Relaxed structures from a DFT study of these cases:
- (cyclopentadienyl)tris(dimethylamido)hafnium adsorbed on a full inhibitor layer of butylamine (bound by BuNH2 → C4H10N* + ½ H2; 2.5 per nm²) on bare Ru(0001)
- the reaction HfCp(NMe2)3 → C11H22HfN3* + H* (by C-H scission; HfCp(NMe2)3 = (cyclopentadienyl)tris(dimethylamido)hafnium) at a full inhibitor layer of butylamine (bound by BuNH2 → C4H10N* + ½ H2; 2.5 per nm²) on bare Ru(0001)
- the reaction [C4H9N]H* + HfCp(NMe2)3 → [C4H9N]Hf(C5H5)(NMe2)2* + HNMe2 (HfCp(NMe2)3 = (cyclopentadienyl)tris(dimethylamido)hafnium) at a full inhibitor layer of butylamine (bound by BuNH2 → C4H10N* + ½ H2; 2.5 per nm²) on bare Ru(0001)
- the reaction HfCp(NMe2)3 → Hf(C5H5)(NMe2)2* + NMe2* (HfCp(NMe2)3 = (cyclopentadienyl)tris(dimethylamido)hafnium) at a full inhibitor layer of butylamine (bound by BuNH2 → C4H10N* + ½ H2; 2.5 per nm²) on bare Ru(0001)
- (cyclopentadienyl)tris(dimethylamido)hafnium adsorbed on a full inhibitor layer of butylamine (bound by BuNH2 → C4H10N* + ½ H2; 2.5 per nm²), less one molecule per cell, on bare Ru(0001)
- the reaction HfCp(NMe2)3 → C11H22HfN3* + H* (by C-H scission; HfCp(NMe2)3 = (cyclopentadienyl)tris(dimethylamido)hafnium) at a full inhibitor layer of butylamine (bound by BuNH2 → C4H10N* + ½ H2; 2.5 per nm²), less one molecule per cell, on bare Ru(0001)

They can include metastable forms and reference structures, such as a clean host or a free molecule. Learned potentials proposed many of the starting structures, and made any amorphous part.

A slab (C27H63HfN7Ru100), relaxed in r2SCAN+rVV10 with the first 50 atoms held:
198
Lattice="13.485 0 0 -6.7425 11.6784 0 0 0 30" pbc="T T F"
Ru 0 1.557 6
Ru 2.697 1.557 6
Ru 5.394 1.557 6
Ru 8.091 1.557 6
Ru 10.788 1.557 6
Ru -1.349 3.893 6
Ru 1.348 3.893 6
Ru 4.045 3.893 6
Ru 6.742 3.893 6
Ru 9.439 3.893 6
Ru -2.697 6.229 6
Ru 0 6.229 6
Ru 2.697 6.229 6
Ru 5.394 6.229 6
Ru 8.091 6.229 6
Ru -4.046 8.564 6
Ru -1.349 8.564 6
Ru 1.348 8.564 6
Ru 4.045 8.564 6
Ru 6.742 8.564 6
Ru -5.394 10.9 6
Ru -2.697 10.9 6
Ru 0 10.9 6
Ru 2.697 10.9 6
Ru 5.394 10.9 6
Ru 1.348 0.779 8.126
Ru 4.045 0.779 8.126
Ru 6.742 0.779 8.126
Ru 9.439 0.779 8.126
Ru 12.136 0.779 8.126
Ru 0 3.114 8.126
Ru 2.697 3.114 8.126
Ru 5.394 3.114 8.126
Ru 8.091 3.114 8.126
Ru 10.788 3.114 8.126
Ru -1.349 5.45 8.126
Ru 1.348 5.45 8.126
Ru 4.045 5.45 8.126
Ru 6.742 5.45 8.126
Ru 9.439 5.45 8.126
Ru -2.697 7.786 8.126
Ru 0 7.786 8.126
Ru 2.697 7.786 8.126
Ru 5.394 7.786 8.126
Ru 8.091 7.786 8.126
Ru -4.046 10.121 8.126
Ru -1.349 10.121 8.126
Ru 1.348 10.121 8.126
Ru 4.045 10.121 8.126
Ru 6.742 10.121 8.126
Ru 10.788 1.557 10.239
Ru -1.345 3.891 10.238
Ru 6.745 3.899 10.235
Ru 5.393 6.23 10.245
Ru 8.088 6.22 10.249
Ru -4.047 8.56 10.249
Ru 1.355 8.56 10.233
Ru 4.044 8.564 10.246
Ru -2.695 10.902 10.236
Ru 2.695 10.903 10.239
Ru 5.396 10.915 10.245
Ru -0.003 1.557 10.255
Ru 2.7 1.556 10.264
Ru 5.394 1.552 10.26
Ru 8.091 1.56 10.266
Ru 1.343 3.885 10.253
Ru 4.043 3.898 10.254
Ru 9.434 3.897 10.257
Ru -2.691 6.225 10.257
Ru 0.004 6.224 10.255
Ru 2.695 6.236 10.252
Ru -1.353 8.573 10.25
Ru 6.746 8.559 10.259
Ru -5.395 10.906 10.25
Ru -0.013 10.9 10.258
Ru 4.04 0.802 12.298
Ru 9.447 0.779 12.288
Ru -0.017 3.137 12.298
Ru 2.72 3.104 12.292
Ru 5.359 3.126 12.287
Ru 8.102 3.106 12.287
Ru 10.806 3.114 12.29
Ru -1.334 5.446 12.297
Ru 4.06 5.421 12.286
Ru 9.464 5.46 12.345
Ru -2.67 7.789 12.285
Ru -0.022 7.782 12.273
Ru 5.403 7.798 12.286
Ru 8.085 7.805 12.292
Ru -4.046 10.094 12.293
Ru 1.374 10.12 12.271
Ru 4.041 10.119 12.277
Ru 6.746 10.085 12.276
Ru 1.344 0.781 12.353
Ru 6.748 0.77 12.35
Ru 12.115 0.774 12.362
Ru 1.363 5.441 12.352
Ru 6.75 5.437 12.384
Ru 2.705 7.81 12.364
Ru -1.364 10.117 12.383
C 12.183 0.48 14.509
N 6.748 0.64 14.527
N 1.145 0.656 14.532
C 6.952 5.385 14.548
N 1.518 5.579 14.522
N 9.396 5.63 14.524
C 2.548 7.797 14.529
H 5.396 8.218 14.538
C -1.124 10.137 14.547
H 7.772 3.371 14.622
H 8.066 7.24 14.65
H -3.952 9.906 14.625
H 5.624 11.075 14.626
H 10.042 0.392 14.7
H 10.8 2.872 14.69
H 1.509 8.131 14.697
H -0.1 9.736 14.676
H 7.637 0.207 14.771
H 3.565 5.888 14.758
H 0.631 5.973 14.825
H -3.288 6.194 14.8
H -5.517 11.345 14.755
H 4.714 0.41 14.883
H 1.962 1.111 14.935
H 6.763 1.584 14.899
H -0.14 2.261 14.906
H 6.032 3.484 14.854
H 1.553 4.63 14.879
H 9.544 4.7 14.909
H 6.043 5.874 14.915
H -2.079 8.245 14.924
H 3.402 9.743 14.875
C 8.131 6.206 15.029
C -0.105 1.181 15.115
C 6.982 3.971 15.127
C 2.627 6.384 15.063
C -1.101 11.542 15.116
C 10.895 0.787 15.28
C 3.435 8.746 15.338
C -2.039 9.242 15.39
C 4.881 8.315 15.512
C 10.65 2.254 15.592
C -3.451 9.763 15.599
H 9.628 2.416 15.947
H 1.758 2.964 15.941
H -0.758 4.706 16.042
H 4.965 7.356 16.023
H 8.175 6.281 16.13
H 5.452 9.053 16.085
H -3.461 10.719 16.132
H 10.885 0.224 16.23
H -0.08 1.052 16.215
H 2.59 6.362 16.17
H -4.062 9.053 16.164
H -0.997 11.529 16.218
H 4.131 4.14 16.322
H 2.997 8.87 16.345
H 11.333 2.624 16.357
H -1.581 9.096 16.383
H 0.014 7.053 16.486
C 7.194 3.873 16.642
C 2.379 2.867 16.82
H 8.206 4.163 16.937
H 7.028 2.854 17.005
C 3.628 3.496 17.03
C -0.63 4.549 17.128
H 6.5 4.531 17.171
H -0.437 3.484 17.282
C 0.152 6.765 17.543
H -1.604 4.774 17.596
N 0.431 5.352 17.693
H 4.779 5.854 17.831
H 0.967 7.367 17.946
C 2.073 2.098 17.969
H 1.183 1.507 18.127
H -0.778 7.047 18.062
C 4.096 3.111 18.309
H 4.468 7.521 18.317
Hf 1.98 4.514 18.728
C 4.483 6.481 18.672
H 5.018 3.432 18.77
C 3.139 2.249 18.888
N 3.191 6.09 19.191
H 5.268 6.416 19.443
H 3.2 1.79 19.863
H 2.699 8.037 19.86
H -0.926 4.634 19.952
C 2.788 7.01 20.245
N 1.043 4.192 20.51
H 1.826 6.721 20.669
C -0.366 4.283 20.819
H -0.784 3.312 21.128
H 3.529 7.034 21.059
H 2.877 3.754 21.443
H -0.549 4.986 21.647
C 1.806 3.767 21.664
H 1.52 2.76 22.006
H 1.66 4.452 22.512

A slab (C27H63HfN7Ru100), relaxed in r2SCAN+rVV10 with the first 50 atoms held:
198
Lattice="13.485 0 0 -6.7425 11.6784 0 0 0 30" pbc="T T F"
Ru 0 1.557 6
Ru 2.697 1.557 6
Ru 5.394 1.557 6
Ru 8.091 1.557 6
Ru 10.788 1.557 6
Ru -1.349 3.893 6
Ru 1.348 3.893 6
Ru 4.045 3.893 6
Ru 6.742 3.893 6
Ru 9.439 3.893 6
Ru -2.697 6.229 6
Ru 0 6.229 6
Ru 2.697 6.229 6
Ru 5.394 6.229 6
Ru 8.091 6.229 6
Ru -4.046 8.564 6
Ru -1.349 8.564 6
Ru 1.348 8.564 6
Ru 4.045 8.564 6
Ru 6.742 8.564 6
Ru -5.394 10.9 6
Ru -2.697 10.9 6
Ru 0 10.9 6
Ru 2.697 10.9 6
Ru 5.394 10.9 6
Ru 1.348 0.779 8.126
Ru 4.045 0.779 8.126
Ru 6.742 0.779 8.126
Ru 9.439 0.779 8.126
Ru 12.136 0.779 8.126
Ru 0 3.114 8.126
Ru 2.697 3.114 8.126
Ru 5.394 3.114 8.126
Ru 8.091 3.114 8.126
Ru 10.788 3.114 8.126
Ru -1.349 5.45 8.126
Ru 1.348 5.45 8.126
Ru 4.045 5.45 8.126
Ru 6.742 5.45 8.126
Ru 9.439 5.45 8.126
Ru -2.697 7.786 8.126
Ru 0 7.786 8.126
Ru 2.697 7.786 8.126
Ru 5.394 7.786 8.126
Ru 8.091 7.786 8.126
Ru -4.046 10.121 8.126
Ru -1.349 10.121 8.126
Ru 1.348 10.121 8.126
Ru 4.045 10.121 8.126
Ru 6.742 10.121 8.126
Ru 10.786 1.553 10.24
Ru -1.345 3.89 10.238
Ru 6.745 3.901 10.233
Ru 5.395 6.228 10.244
Ru 8.088 6.218 10.249
Ru -4.049 8.565 10.246
Ru 1.355 8.558 10.243
Ru -5.392 10.902 10.248
Ru -2.701 10.902 10.22
Ru 5.394 10.914 10.25
Ru -0.004 1.556 10.255
Ru 2.701 1.556 10.257
Ru 5.39 1.552 10.256
Ru 8.091 1.557 10.266
Ru 1.345 3.883 10.253
Ru 4.044 3.898 10.254
Ru 9.437 3.895 10.255
Ru -2.687 6.222 10.252
Ru 0.005 6.218 10.257
Ru 2.694 6.238 10.255
Ru -1.356 8.574 10.252
Ru 4.041 8.564 10.25
Ru 6.747 8.557 10.262
Ru -0.015 10.902 10.258
Ru 2.695 10.897 10.256
Ru 1.356 0.77 12.344
Ru 4.041 0.784 12.293
Ru 6.737 0.803 12.342
Ru 9.458 0.787 12.289
Ru -0.018 3.133 12.297
Ru 2.727 3.093 12.289
Ru 5.358 3.125 12.284
Ru 8.108 3.107 12.285
Ru 10.806 3.105 12.29
Ru -1.33 5.435 12.297
Ru 4.064 5.42 12.285
Ru 9.475 5.462 12.338
Ru -2.689 7.801 12.277
Ru -0.035 7.751 12.27
Ru 5.407 7.794 12.286
Ru 8.096 7.81 12.292
Ru -4.024 10.096 12.288
Ru 1.329 10.13 12.311
Ru 4.056 10.111 12.286
Ru 6.751 10.084 12.276
Ru 12.125 0.773 12.369
Ru 1.371 5.428 12.361
Ru 6.76 5.438 12.389
Ru 2.722 7.792 12.367
Ru -1.319 10.103 12.373
C -0.424 10.014 14.34
H 0.72 9.997 14.262
C 12.234 0.431 14.51
N 1.201 0.581 14.516
N 6.778 0.74 14.524
C 7.008 5.378 14.548
N 1.593 5.531 14.537
N 9.443 5.649 14.513
C 2.665 7.729 14.536
H 5.514 8.092 14.547
H 7.847 3.361 14.564
H 5.661 11.02 14.602
H 10.813 2.811 14.709
H 3.655 5.791 14.719
H 8.102 7.248 14.652
H -0.496 7.871 14.667
H 1.639 8.063 14.724
H -5.461 11.258 14.695
H 10.101 0.334 14.75
H 7.766 0.68 14.76
H -3.245 6.222 14.777
H -2.866 8.629 14.818
H 3.537 9.67 14.849
H 2.029 1.015 14.915
H 6.434 1.623 14.887
H 6.118 3.479 14.868
H 1.628 4.573 14.87
H 9.606 4.721 14.898
H 6.094 5.84 14.933
H 0.724 5.929 14.884
H -0.06 2.183 14.952
C 8.178 6.214 15.027
C -0.038 1.099 15.126
C 7.078 3.959 15.107
C 2.737 6.309 15.054
C -0.697 11.293 15.123
H -1.761 11.543 15.094
C -0.741 8.799 15.216
C 10.964 0.735 15.31
C 3.562 8.68 15.33
C 5.003 8.243 15.516
C 10.721 2.202 15.624
C -2.187 8.698 15.68
H 1.983 2.858 15.907
H 9.72 2.356 16.035
H 8.225 6.285 16.127
H 5.076 7.307 16.071
H -0.085 8.818 16.101
H 5.585 8.999 16.051
H -0.01 0.933 16.221
H 2.733 6.273 16.161
H -0.402 11.18 16.183
H 10.982 0.175 16.262
H 11.442 2.587 16.347
H 4.358 4.002 16.298
H -0.507 4.509 16.257
H -2.328 7.82 16.318
H 3.123 8.83 16.333
H -2.492 9.575 16.257
C 7.362 3.84 16.608
C 2.64 2.669 16.744
H 0.325 6.769 16.846
H 8.377 4.156 16.861
H 7.247 2.809 16.954
C 3.894 3.285 16.96
H 6.675 4.466 17.183
C -0.354 4.25 17.321
H -0.171 3.174 17.375
C 2.389 1.786 17.819
H -1.311 4.444 17.831
H 4.866 5.703 17.758
N 0.727 4.994 17.927
C 0.461 6.416 17.88
H 1.509 1.174 17.956
C 4.421 2.782 18.175
H 1.285 6.981 18.319
H -0.463 6.671 18.423
H 4.517 7.289 18.445
H 5.359 3.066 18.626
C 3.493 1.856 18.704
C 4.67 6.228 18.692
Hf 2.327 4.109 18.832
H 5.576 6.17 19.316
N 3.515 5.68 19.371
H 3.599 1.303 19.625
H -0.525 4.028 20.195
H 3.048 7.496 20.351
N 1.482 3.61 20.617
C 3.252 6.439 20.583
C 0.087 3.607 20.993
H 2.391 6.035 21.115
H -0.279 2.59 21.207
H 4.118 6.422 21.262
H 3.374 3.138 21.412
C 2.314 3.082 21.678
H 2.08 2.031 21.911
H -0.083 4.204 21.902
H 2.185 3.657 22.607

A slab (C27H63HfN7Ru100), relaxed in r2SCAN+rVV10 with the first 50 atoms held:
198
Lattice="13.485 0 0 -6.7425 11.6784 0 0 0 30" pbc="T T F"
Ru 0 1.557 6
Ru 2.697 1.557 6
Ru 5.394 1.557 6
Ru 8.091 1.557 6
Ru 10.788 1.557 6
Ru -1.349 3.893 6
Ru 1.348 3.893 6
Ru 4.045 3.893 6
Ru 6.742 3.893 6
Ru 9.439 3.893 6
Ru -2.697 6.229 6
Ru 0 6.229 6
Ru 2.697 6.229 6
Ru 5.394 6.229 6
Ru 8.091 6.229 6
Ru -4.046 8.564 6
Ru -1.349 8.564 6
Ru 1.348 8.564 6
Ru 4.045 8.564 6
Ru 6.742 8.564 6
Ru -5.394 10.9 6
Ru -2.697 10.9 6
Ru 0 10.9 6
Ru 2.697 10.9 6
Ru 5.394 10.9 6
Ru 1.348 0.779 8.126
Ru 4.045 0.779 8.126
Ru 6.742 0.779 8.126
Ru 9.439 0.779 8.126
Ru 12.136 0.779 8.126
Ru 0 3.114 8.126
Ru 2.697 3.114 8.126
Ru 5.394 3.114 8.126
Ru 8.091 3.114 8.126
Ru 10.788 3.114 8.126
Ru -1.349 5.45 8.126
Ru 1.348 5.45 8.126
Ru 4.045 5.45 8.126
Ru 6.742 5.45 8.126
Ru 9.439 5.45 8.126
Ru -2.697 7.786 8.126
Ru 0 7.786 8.126
Ru 2.697 7.786 8.126
Ru 5.394 7.786 8.126
Ru 8.091 7.786 8.126
Ru -4.046 10.121 8.126
Ru -1.349 10.121 8.126
Ru 1.348 10.121 8.126
Ru 4.045 10.121 8.126
Ru 6.742 10.121 8.126
Ru 5.383 1.549 10.249
Ru -0.001 1.561 10.248
Ru 10.785 1.553 10.238
Ru -1.341 3.888 10.24
Ru 4.04 3.895 10.245
Ru 6.746 3.899 10.236
Ru -2.69 6.221 10.248
Ru 2.695 6.234 10.245
Ru 5.393 6.229 10.24
Ru 8.088 6.217 10.244
Ru -4.047 8.557 10.238
Ru -1.355 8.574 10.249
Ru 1.359 8.561 10.232
Ru 4.046 8.564 10.242
Ru 6.741 8.552 10.248
Ru -2.693 10.909 10.238
Ru 2.696 10.903 10.244
Ru 5.396 10.92 10.241
Ru 2.69 1.571 10.291
Ru 8.088 1.557 10.26
Ru 1.364 3.877 10.273
Ru 9.434 3.895 10.255
Ru 0.003 6.222 10.253
Ru -5.392 10.905 10.251
Ru -0.015 10.899 10.258
Ru 1.308 0.709 12.349
Ru 4.047 0.76 12.3
Ru 9.432 0.777 12.278
Ru -0.035 3.127 12.294
Ru 5.402 3.111 12.282
Ru 8.085 3.107 12.281
Ru 10.811 3.111 12.29
Ru -1.337 5.441 12.281
Ru 1.342 5.458 12.34
Ru 4.069 5.473 12.299
Ru 9.474 5.471 12.336
Ru -2.672 7.788 12.271
Ru -0.023 7.779 12.264
Ru 5.385 7.77 12.282
Ru 8.076 7.807 12.282
Ru -4.027 10.078 12.278
Ru 1.366 10.124 12.27
Ru 4.064 10.114 12.277
Ru 6.751 10.059 12.256
Ru 6.739 0.777 12.352
Ru 12.097 0.78 12.355
Ru 6.775 5.453 12.388
Ru 2.692 7.811 12.366
Ru -1.349 10.112 12.39
Ru 2.67 3.084 12.504
H 4.058 3.925 13.324
H 10.423 2.89 14.416
N 0.915 0.069 14.496
C 11.915 0.309 14.46
N 6.765 0.648 14.534
C 7.07 5.418 14.546
N 1.322 5.644 14.495
N 9.488 5.763 14.506
C 2.326 7.884 14.509
C -0.957 10.086 14.533
H -5.847 10.722 14.461
H 5.001 10.894 14.476
H 8.095 3.497 14.603
H 8.101 7.327 14.62
H 1.276 8.214 14.6
H 0.108 9.791 14.607
H 2.992 1.684 14.666
H 1.334 2.382 14.745
C 2.391 2.615 14.658
H 0.401 6.012 14.724
H -3.223 6.388 14.717
H 5.146 8.368 14.662
H -3.728 9.582 14.739
H 7.68 0.266 14.766
H 9.809 0.6 14.76
H 6.362 3.432 14.777
H 4.756 0.278 14.923
H 6.735 1.591 14.909
H 1.404 4.715 14.906
H 9.704 4.872 14.948
H 6.14 5.843 14.946
H 3.326 6.007 14.892
H -1.685 8.103 14.922
H 3.104 9.85 14.917
H 1.757 0.301 15.023
C 8.208 6.3 15.011
C 7.237 4.003 15.097
C 2.365 6.493 15.093
C -1.02 11.476 15.132
C -0.282 0.547 15.22
C 10.751 0.917 15.245
H 4.559 4.394 15.305
H -0.147 1.613 15.414
C 10.741 2.43 15.373
C 3.144 8.85 15.37
C -1.728 9.09 15.405
H 11.718 2.844 15.621
C 4.595 8.456 15.612
C -3.18 9.454 15.685
H 4.725 2.679 15.753
N 2.748 3.405 15.803
C 4.163 3.606 15.957
H 10.018 2.757 16.128
H 8.252 6.391 16.111
H 4.676 7.499 16.128
H 13.158 0.051 16.207
H 2.233 6.514 16.191
H 5.112 9.206 16.218
H -0.889 11.447 16.232
H 10.725 0.474 16.257
H -3.688 8.671 16.255
H -3.262 10.379 16.262
H 2.65 8.945 16.354
H -1.209 8.981 16.373
C 7.413 3.89 16.616
H -1.163 4.837 16.648
H 3.644 0.76 16.946
H 7.362 2.848 16.951
H 4.414 3.909 16.989
H 8.374 4.288 16.953
H 6.633 4.452 17.138
H 0.392 5.545 17.128
C -0.413 4.881 17.454
H 4.354 5.881 17.542
H 11.602 2.825 17.803
Hf 2.148 3.415 17.78
N 0.097 3.556 17.785
H 1.146 0.388 17.853
C 3.236 1.143 17.87
C 1.921 0.957 18.345
H -0.893 5.357 18.323
H -0.68 1.711 18.443
C -0.956 2.763 18.384
H 3.48 7.154 18.389
C 3.802 6.103 18.455
N 2.674 5.217 18.618
H 4.948 2.292 18.719
C 3.923 1.96 18.8
H 4.505 6.036 19.302
H -1.198 3.111 19.402
C 1.795 1.656 19.574
H 1.529 6.591 19.749
C 1.934 5.571 19.817
C 3.034 2.268 19.857
H 1.089 4.892 19.974
H 0.91 1.711 20.187
H 3.259 2.884 20.714
H 2.568 5.531 20.717

A slab (C27H63HfN7Ru100), relaxed in r2SCAN+rVV10 with the first 50 atoms held:
198
Lattice="13.485 0 0 -6.7425 11.6784 0 0 0 30" pbc="T T F"
Ru 0 1.557 6
Ru 2.697 1.557 6
Ru 5.394 1.557 6
Ru 8.091 1.557 6
Ru 10.788 1.557 6
Ru -1.349 3.893 6
Ru 1.348 3.893 6
Ru 4.045 3.893 6
Ru 6.742 3.893 6
Ru 9.439 3.893 6
Ru -2.697 6.229 6
Ru 0 6.229 6
Ru 2.697 6.229 6
Ru 5.394 6.229 6
Ru 8.091 6.229 6
Ru -4.046 8.564 6
Ru -1.349 8.564 6
Ru 1.348 8.564 6
Ru 4.045 8.564 6
Ru 6.742 8.564 6
Ru -5.394 10.9 6
Ru -2.697 10.9 6
Ru 0 10.9 6
Ru 2.697 10.9 6
Ru 5.394 10.9 6
Ru 1.348 0.779 8.126
Ru 4.045 0.779 8.126
Ru 6.742 0.779 8.126
Ru 9.439 0.779 8.126
Ru 12.136 0.779 8.126
Ru 0 3.114 8.126
Ru 2.697 3.114 8.126
Ru 5.394 3.114 8.126
Ru 8.091 3.114 8.126
Ru 10.788 3.114 8.126
Ru -1.349 5.45 8.126
Ru 1.348 5.45 8.126
Ru 4.045 5.45 8.126
Ru 6.742 5.45 8.126
Ru 9.439 5.45 8.126
Ru -2.697 7.786 8.126
Ru 0 7.786 8.126
Ru 2.697 7.786 8.126
Ru 5.394 7.786 8.126
Ru 8.091 7.786 8.126
Ru -4.046 10.121 8.126
Ru -1.349 10.121 8.126
Ru 1.348 10.121 8.126
Ru 4.045 10.121 8.126
Ru 6.742 10.121 8.126
Ru -0.014 1.55 10.227
Ru 5.389 1.552 10.246
Ru 10.805 1.561 10.244
Ru -1.355 3.898 10.248
Ru 1.357 3.879 10.25
Ru 4.043 3.893 10.23
Ru 6.743 3.9 10.237
Ru 5.395 6.237 10.245
Ru -4.047 8.559 10.246
Ru 1.362 8.564 10.236
Ru 4.053 8.564 10.241
Ru -2.695 10.897 10.237
Ru 2.693 10.899 10.24
Ru 2.708 1.565 10.261
Ru 8.086 1.566 10.253
Ru 9.429 3.89 10.254
Ru -2.689 6.228 10.262
Ru -0.003 6.223 10.253
Ru 2.699 6.232 10.251
Ru 8.083 6.219 10.25
Ru -1.351 8.564 10.264
Ru 6.738 8.552 10.255
Ru -5.391 10.893 10.261
Ru -0.007 10.896 10.254
Ru 5.404 10.913 10.251
Ru 1.377 0.761 12.299
Ru 4.059 0.757 12.287
Ru 6.737 0.773 12.339
Ru 9.422 0.821 12.267
Ru -0.042 3.109 12.304
Ru 5.362 3.118 12.294
Ru 8.077 3.111 12.281
Ru 10.792 3.133 12.285
Ru -1.369 5.447 12.29
Ru 1.342 5.433 12.304
Ru 4.063 5.454 12.306
Ru 9.452 5.459 12.343
Ru -2.694 7.787 12.292
Ru 0.014 7.784 12.303
Ru 5.362 7.751 12.286
Ru 8.089 7.795 12.285
Ru -4.031 10.102 12.285
Ru 1.361 10.128 12.269
Ru 4.061 10.12 12.293
Ru 6.766 10.099 12.341
Ru 12.068 0.729 12.351
Ru 2.622 3.047 12.427
Ru 6.744 5.451 12.391
Ru 2.664 7.788 12.36
Ru -1.354 10.113 12.369
H 3.963 3.904 13.388
H 1.272 1.182 14.091
C 1.399 2.362 14.114
H 0.299 2.722 14.156
H 4.13 10.685 14.23
H 0.694 7.835 14.312
C 4.719 11.657 14.301
H 9.701 1.266 14.351
C 1.828 7.796 14.362
N 6.75 0.586 14.51
N 1.333 5.41 14.461
N 9.372 5.628 14.518
C -1.175 10.089 14.534
N 6.699 10.191 14.536
C 6.93 5.436 14.567
H 8.089 7.267 14.628
H 7.713 3.41 14.666
H 0.354 5.5 14.724
H -2.365 8.314 14.715
H 7.628 0.139 14.762
H 4.714 0.351 14.787
H 1.661 4.508 14.807
H -3.29 6.147 14.811
H 6.304 9.294 14.807
H -0.222 9.603 14.781
H 2.183 9.894 14.755
H -5.816 10.196 14.842
H 6.776 1.526 14.895
H 5.986 3.552 14.92
H 9.477 4.68 14.872
H 6.028 5.952 14.926
H 3.18 6.215 14.935
C 10.541 0.967 15.021
C 8.129 6.237 15.029
H 4.339 8.504 15.044
H 11.095 1.905 15.14
H 3.883 2.307 15.055
C 2.123 6.483 15.053
H -3.246 9.785 15.064
C -1.119 11.499 15.078
C 6.942 4.031 15.176
C -2.275 9.289 15.227
C 5.928 11.293 15.151
H -0.158 0.481 15.259
C 2.242 8.937 15.294
N 1.835 2.58 15.477
H 3.014 0.838 15.557
C 3.104 1.921 15.728
C 3.646 8.742 15.861
H -1.225 5.988 16.084
H 8.186 6.327 16.129
H 1.924 6.541 16.136
H 1.534 9.008 16.138
H 10.933 3.914 16.209
H 5.637 10.983 16.167
H 2.489 11.382 16.232
H -1.045 11.524 16.181
C 9.897 0.56 16.35
H 3.995 9.629 16.387
H 3.946 4.325 16.469
H 3.671 7.912 16.57
H 9.304 1.391 16.747
C 7.176 3.955 16.689
C -2.055 9.031 16.72
H 3.445 2.071 16.76
H -1.074 8.575 16.891
H 8.213 4.177 16.957
C -0.729 5.652 17.012
H 0.26 6.106 17.048
H 10.625 0.287 17.117
H 6.948 2.957 17.078
C -2.006 3.682 17.136
N -0.656 4.203 17.08
H -2.812 8.349 17.119
H 6.542 4.671 17.217
H 11.466 2.602 17.254
Hf 1.085 3.142 17.333
H 4.01 5.86 17.333
H -2.099 9.949 17.311
H -5.255 11.636 17.297
C 3.759 4.795 17.437
H 12.467 0.763 17.786
H -1.322 6.059 17.847
N 2.384 4.62 17.852
C 1.187 0.689 18.034
H 10.913 4.128 17.97
H 4.462 4.37 18.171
C -0.135 1.119 18.29
H 2.204 6.494 18.806
C 2.045 1.387 18.912
H 3.12 1.288 18.969
C 2.093 5.42 19.026
C -0.095 2.082 19.326
H 1.065 5.264 19.366
C 1.253 2.248 19.71
H -0.944 2.606 19.738
H 2.766 5.188 19.866
H 1.621 2.917 20.473
